Relaxed structures: P-4m2 Ga2AsP(100) [zincblende (110)] on Fd-3m Ge(100)

3 cells of Ga2AsP(100) on 4 of Ge(100), with [001] along [001]; the film is strained by +1.7% and −3.6% in the plane and +0.1% along its normal. The learned potential PET-MAD placed the film on the substrate, for up to three pairs of terminations. DFT then relaxed up to 6 Å on each side of the interface, with the rest of the substrate held and the rest of the film rigid, and the same atoms of each slab alone.

The interface (18 As, 36 Ga, 64 Ge, 8 H and 18 P atoms), relaxed in r2SCAN+rVV10:
144
Lattice="4.0008 4.0008 0 -8.0016 8.0016 0 0 0 60.48" pbc="T T F"
H -1.188 2.007 7.289
H 1.194 2.016 7.284
H -5.189 6.008 7.289
H -2.807 6.016 7.284
H -1.188 6.008 7.289
H 1.194 6.016 7.284
H -5.189 10.009 7.289
H -2.807 10.017 7.284
Ge 0.005 2.009 8.228
Ge -3.996 6.01 8.228
Ge 0.005 6.01 8.228
Ge -3.996 10.011 8.228
Ge 0.003 0.008 9.606
Ge -3.997 4.009 9.606
Ge 0.003 4.009 9.606
Ge -3.997 8.01 9.606
Ge -1.997 4.005 11.015
Ge 2.004 4.005 11.015
Ge -5.998 8.006 11.015
Ge -1.997 8.006 11.015
Ge -2 2.005 12.436
Ge 2.001 2.005 12.436
Ge -6 6.005 12.436
Ge -2 6.005 12.436
Ge 0 2 13.852
Ge -4.001 6.001 13.852
Ge 0 6.001 13.852
Ge -4.001 10.002 13.852
Ge 0 0 15.267
Ge -4.001 4.001 15.267
Ge 0 4.001 15.267
Ge -4.001 8.002 15.267
Ge -2 4.001 16.681
Ge 2 4.001 16.681
Ge -6.001 8.002 16.681
Ge -2 8.002 16.681
Ge -2 2 18.096
Ge 2 2 18.096
Ge -6.001 6.001 18.096
Ge -2 6.001 18.096
Ge 0 2 19.51
Ge -4.001 6.001 19.51
Ge 0 6.001 19.51
Ge -4.001 10.002 19.51
Ge 0 0 20.925
Ge -4.001 4.001 20.925
Ge 0 4.001 20.925
Ge -4.001 8.002 20.925
Ge -2 4.001 22.339
Ge 2 4.001 22.339
Ge -6.001 8.002 22.339
Ge -2 8.002 22.339
Ge -2 2 23.754
Ge 2 2 23.754
Ge -6.001 6.001 23.754
Ge -2 6.001 23.754
Ge -4.003 9.991 25.076
Ge -0.005 2.051 25.223
Ge -3.987 5.957 25.227
Ge -0.002 6.014 25.155
Ge -3.996 8.057 26.506
Ge -3.996 11.939 26.481
Ge -0.053 4.115 26.675
Ge 0.036 7.905 26.691
Ge 2.062 4.004 27.932
Ge -6.009 7.992 27.886
Ge -2.068 7.934 27.976
Ge -2.003 4.033 28.303
Ge 1.54 1.969 29.222
Ge -5.477 6.002 29.221
Ge -1.017 1.867 29.369
Ge -2.917 6.106 29.471
Ga -5.078 10.313 31.206
P 0.034 7.402 31.292
P -2.724 9.774 31.269
P 2.633 4.7 31.434
Ga -2.291 7.408 31.463
Ga 0.428 5.25 31.832
Ga -5.804 6.837 33.23
As -5.977 9.268 33.252
Ga -0.348 1.567 33.377
As -0.772 3.923 33.389
Ga -3.179 4.185 33.358
As -3.423 6.564 33.402
P 2.638 4.582 35.29
Ga 0.316 4.948 35.323
P -0.07 7.249 35.329
Ga -2.39 7.62 35.312
P -2.71 9.944 35.264
Ga -5.028 10.249 35.278
Ga -0.434 1.53 37.254
As -0.716 3.919 37.256
Ga -3.101 4.197 37.254
As -3.383 6.586 37.256
Ga -5.769 6.864 37.254
As -6.05 9.253 37.256
P 2.611 4.593 39.212
Ga 0.29 4.942 39.214
P -0.056 7.26 39.212
Ga -2.377 7.61 39.214
P -2.723 9.927 39.212
Ga -5.044 10.277 39.214
Ga -0.434 1.53 41.169
As -0.716 3.919 41.172
Ga -3.101 4.197 41.169
As -3.383 6.586 41.172
Ga -5.769 6.864 41.169
As -6.05 9.253 41.172
P 2.611 4.593 43.127
Ga 0.29 4.942 43.129
P -0.056 7.26 43.127
Ga -2.377 7.61 43.129
P -2.723 9.927 43.127
Ga -5.044 10.277 43.129
Ga -0.434 1.53 45.085
As -0.716 3.919 45.087
Ga -3.101 4.197 45.085
As -3.383 6.586 45.087
Ga -5.769 6.864 45.085
As -6.05 9.253 45.087
P 2.611 4.593 47.043
Ga 0.29 4.942 47.045
P -0.056 7.26 47.043
Ga -2.377 7.61 47.045
P -2.723 9.927 47.043
Ga -5.044 10.277 47.045
Ga -0.419 1.553 48.967
As -0.69 3.949 49.032
Ga -3.086 4.22 48.967
As -3.357 6.616 49.032
Ga -5.753 6.887 48.967
As -6.024 9.283 49.032
P 2.62 4.586 50.915
P -0.048 7.253 50.915
P -2.715 9.921 50.915
Ga 0.297 4.931 51.077
Ga -2.37 7.598 51.077
Ga -5.037 10.265 51.077
Ga -0.132 1.829 52.435
Ga -2.799 4.497 52.435
Ga -5.466 7.164 52.435
As -0.596 4.032 53.196
As -3.263 6.7 53.196
As -5.93 9.367 53.196

The strained slab of P-4m2 Ga2AsP(100) [zincblende (110)] alone (18 As, 36 Ga and 18 P atoms), relaxed in r2SCAN+rVV10:
72
Lattice="4.0008 4.0008 0 -8.0016 8.0016 0 0 0 35.84" pbc="T T F"
P 2.729 4.71 6.932
P 0.062 7.378 6.932
P -2.605 10.044 6.932
Ga 0.562 5.209 7.499
Ga -2.106 7.876 7.499
Ga -4.773 10.544 7.499
Ga -0.455 1.528 9.001
As -0.732 3.918 9.048
Ga -3.122 4.195 9.002
As -3.399 6.585 9.048
Ga -5.79 6.862 9.002
As -6.066 9.253 9.048
P 2.62 4.605 11.002
Ga 0.296 4.948 11.018
P -0.048 7.272 11.002
Ga -2.371 7.616 11.018
P -2.715 9.939 11.002
Ga -5.038 10.283 11.018
Ga -0.443 1.541 12.964
As -0.725 3.93 12.966
Ga -3.11 4.208 12.964
As -3.392 6.597 12.966
Ga -5.778 6.876 12.964
As -6.059 9.264 12.966
P 2.602 4.604 14.922
Ga 0.281 4.954 14.924
P -0.065 7.271 14.922
Ga -2.386 7.621 14.924
P -2.732 9.938 14.922
Ga -5.053 10.288 14.924
Ga -0.443 1.541 16.879
As -0.725 3.93 16.881
Ga -3.11 4.208 16.879
As -3.392 6.597 16.881
Ga -5.778 6.876 16.879
As -6.059 9.264 16.881
P 2.602 4.604 18.837
Ga 0.281 4.954 18.839
P -0.065 7.271 18.837
Ga -2.386 7.621 18.839
P -2.732 9.938 18.837
Ga -5.053 10.288 18.839
Ga -0.443 1.541 20.795
As -0.725 3.93 20.797
Ga -3.11 4.208 20.795
As -3.392 6.597 20.797
Ga -5.778 6.876 20.795
As -6.059 9.264 20.797
P 2.602 4.604 22.753
Ga 0.281 4.954 22.754
P -0.065 7.271 22.753
Ga -2.386 7.621 22.754
P -2.732 9.938 22.753
Ga -5.053 10.288 22.754
Ga -0.428 1.564 24.677
As -0.699 3.96 24.742
Ga -3.095 4.231 24.677
As -3.366 6.627 24.742
Ga -5.762 6.899 24.677
As -6.033 9.294 24.742
P 2.611 4.598 26.625
P -0.056 7.265 26.625
P -2.724 9.932 26.625
Ga 0.288 4.942 26.787
Ga -2.379 7.609 26.787
Ga -5.046 10.277 26.787
Ga -0.141 1.841 28.145
Ga -2.808 4.508 28.145
Ga -5.475 7.175 28.145
As -0.605 4.044 28.906
As -3.272 6.711 28.906
As -5.939 9.378 28.906

The interface (18 As, 36 Ga, 64 Ge, 8 H and 18 P atoms), relaxed in r2SCAN+rVV10:
144
Lattice="4.0008 4.0008 0 -8.0016 8.0016 0 0 0 60.48" pbc="T T F"
H -1.188 2.007 7.319
H 1.194 2.016 7.314
H -5.189 6.008 7.319
H -2.807 6.016 7.314
H -1.188 6.008 7.319
H 1.194 6.016 7.314
H -5.189 10.009 7.319
H -2.807 10.017 7.314
Ge 0.005 2.009 8.259
Ge -3.996 6.01 8.259
Ge 0.005 6.01 8.259
Ge -3.996 10.011 8.259
Ge 0.003 0.008 9.636
Ge -3.997 4.009 9.636
Ge 0.003 4.009 9.636
Ge -3.997 8.01 9.636
Ge -1.997 4.005 11.045
Ge 2.004 4.005 11.045
Ge -5.998 8.006 11.045
Ge -1.997 8.006 11.045
Ge -2 2.005 12.466
Ge 2.001 2.005 12.466
Ge -6 6.005 12.466
Ge -2 6.005 12.466
Ge 0 2 13.883
Ge -4.001 6.001 13.883
Ge 0 6.001 13.883
Ge -4.001 10.002 13.883
Ge 0 0 15.297
Ge -4.001 4.001 15.297
Ge 0 4.001 15.297
Ge -4.001 8.002 15.297
Ge -2 4.001 16.712
Ge 2 4.001 16.712
Ge -6.001 8.002 16.712
Ge -2 8.002 16.712
Ge -2 2 18.126
Ge 2 2 18.126
Ge -6.001 6.001 18.126
Ge -2 6.001 18.126
Ge 0 2 19.541
Ge -4.001 6.001 19.541
Ge 0 6.001 19.541
Ge -4.001 10.002 19.541
Ge 0 0 20.955
Ge -4.001 4.001 20.955
Ge 0 4.001 20.955
Ge -4.001 8.002 20.955
Ge -2 4.001 22.37
Ge 2 4.001 22.37
Ge -6.001 8.002 22.37
Ge -2 8.002 22.37
Ge -2 2 23.784
Ge 2 2 23.784
Ge -6.001 6.001 23.784
Ge -2 6.001 23.784
Ge 0 5.988 25.106
Ge -3.999 10.009 25.184
Ge 0.009 1.953 25.257
Ge -4.01 6.045 25.253
Ge 0.003 4.054 26.536
Ge -0.001 7.933 26.516
Ge -4.049 8.108 26.703
Ge -3.969 11.9 26.717
Ge -2.012 4.003 27.916
Ge 1.93 3.926 28.006
Ge -1.943 7.988 27.974
Ge -6.009 8.053 28.317
Ge -1.469 1.999 29.21
Ge -2.492 5.961 29.287
Ge -5.051 5.888 29.355
Ge 1.075 2.116 29.522
As 1.261 5.785 31.336
Ga -1.17 6.247 31.336
As -3.948 11.404 31.263
As -1.356 8.705 31.512
Ga 1.663 3.356 31.586
Ga -3.618 9.222 32.029
Ga -1.722 2.916 33.301
P -1.975 5.274 33.376
Ga -7.107 8.242 33.393
P 0.59 2.552 33.493
Ga -4.268 5.652 33.458
P -4.767 7.929 33.54
As 1.309 5.94 35.343
Ga 1.547 3.538 35.405
Ga -1.077 6.181 35.384
As -1.353 8.583 35.373
Ga -3.744 8.892 35.45
As -4.063 11.261 35.4
P 0.62 2.582 37.35
P -2.047 5.249 37.35
P -4.715 7.917 37.35
Ga -1.701 2.932 37.352
Ga -4.368 5.599 37.352
Ga -7.035 8.266 37.352
Ga 1.575 3.521 39.307
As 1.294 5.909 39.309
Ga -1.092 6.188 39.307
As -1.374 8.576 39.309
Ga -3.759 8.855 39.307
As -4.041 11.244 39.309
P 0.62 2.582 41.265
Ga -1.701 2.932 41.267
P -2.047 5.249 41.265
Ga -4.368 5.599 41.267
P -4.715 7.917 41.265
Ga -7.035 8.266 41.267
Ga 1.575 3.521 43.223
As 1.294 5.909 43.225
Ga -1.092 6.188 43.223
As -1.374 8.576 43.225
Ga -3.759 8.855 43.223
As -4.041 11.244 43.225
P 0.62 2.582 45.181
Ga -1.701 2.932 45.182
P -2.047 5.249 45.181
Ga -4.368 5.599 45.182
P -4.715 7.917 45.181
Ga -7.035 8.266 45.182
Ga 1.575 3.521 47.138
As 1.294 5.909 47.14
Ga -1.092 6.188 47.138
As -1.374 8.576 47.14
Ga -3.759 8.855 47.138
As -4.041 11.244 47.14
P 0.643 2.584 49.1
Ga -1.683 2.925 49.085
P -2.024 5.252 49.1
Ga -4.35 5.592 49.085
P -4.691 7.919 49.1
Ga -7.017 8.26 49.085
Ga 1.573 3.512 51.103
As 1.294 5.898 51.052
Ga -1.094 6.179 51.103
As -1.374 8.566 51.052
Ga -3.761 8.846 51.103
As -4.041 11.233 51.052
Ga -1.418 3.18 52.608
Ga -4.085 5.847 52.608
Ga -6.753 8.514 52.608
P 0.752 2.683 53.169
P -1.915 5.35 53.169
P -4.583 8.018 53.169

The strained slab of P-4m2 Ga2AsP(100) [zincblende (110)] alone (18 As, 36 Ga and 18 P atoms), relaxed in r2SCAN+rVV10:
72
Lattice="4.0008 4.0008 0 -8.0016 8.0016 0 0 0 35.84" pbc="T T F"
As 1.414 6.028 6.935
As -1.253 8.697 6.935
As -3.92 11.363 6.936
Ga 1.876 3.824 7.694
Ga -0.791 6.493 7.693
Ga -3.458 9.159 7.695
Ga -1.697 2.924 9.054
Ga -4.364 5.591 9.054
Ga -7.031 8.258 9.055
P 0.626 2.578 9.211
P -2.041 5.247 9.21
P -4.708 7.914 9.211
As 1.315 5.939 11.098
As -1.353 8.607 11.097
As -4.021 11.275 11.098
Ga 1.584 3.543 11.161
Ga -1.082 6.21 11.161
Ga -3.751 8.878 11.161
P 0.615 2.583 13.086
Ga -1.706 2.933 13.088
P -2.052 5.25 13.086
Ga -4.373 5.6 13.088
P -4.719 7.917 13.086
Ga -7.04 8.267 13.088
Ga 1.57 3.521 15.043
As 1.289 5.91 15.046
Ga -1.097 6.189 15.043
As -1.378 8.577 15.046
Ga -3.764 8.856 15.043
As -4.045 11.244 15.046
P 0.615 2.583 17.001
Ga -1.706 2.933 17.003
P -2.052 5.25 17.001
Ga -4.373 5.6 17.003
P -4.719 7.917 17.001
Ga -7.04 8.267 17.003
Ga 1.57 3.521 18.959
As 1.289 5.91 18.961
Ga -1.097 6.189 18.959
As -1.378 8.577 18.961
Ga -3.764 8.856 18.959
As -4.045 11.244 18.961
P 0.615 2.583 20.917
Ga -1.706 2.933 20.919
P -2.052 5.25 20.917
Ga -4.373 5.6 20.919
P -4.719 7.917 20.917
Ga -7.04 8.267 20.919
Ga 1.57 3.521 22.874
As 1.289 5.91 22.876
Ga -1.097 6.189 22.874
As -1.378 8.577 22.876
Ga -3.764 8.856 22.874
As -4.045 11.244 22.876
P 0.639 2.585 24.836
Ga -1.688 2.926 24.822
P -2.029 5.252 24.836
Ga -4.355 5.593 24.822
P -4.696 7.92 24.836
Ga -7.022 8.26 24.822
Ga 1.568 3.513 26.84
As 1.289 5.899 26.789
Ga -1.099 6.18 26.84
As -1.378 8.566 26.789
Ga -3.766 8.847 26.84
As -4.046 11.233 26.789
Ga -1.423 3.181 28.345
Ga -4.09 5.848 28.345
Ga -6.757 8.515 28.345
P 0.747 2.684 28.905
P -1.92 5.351 28.905
P -4.587 8.018 28.905
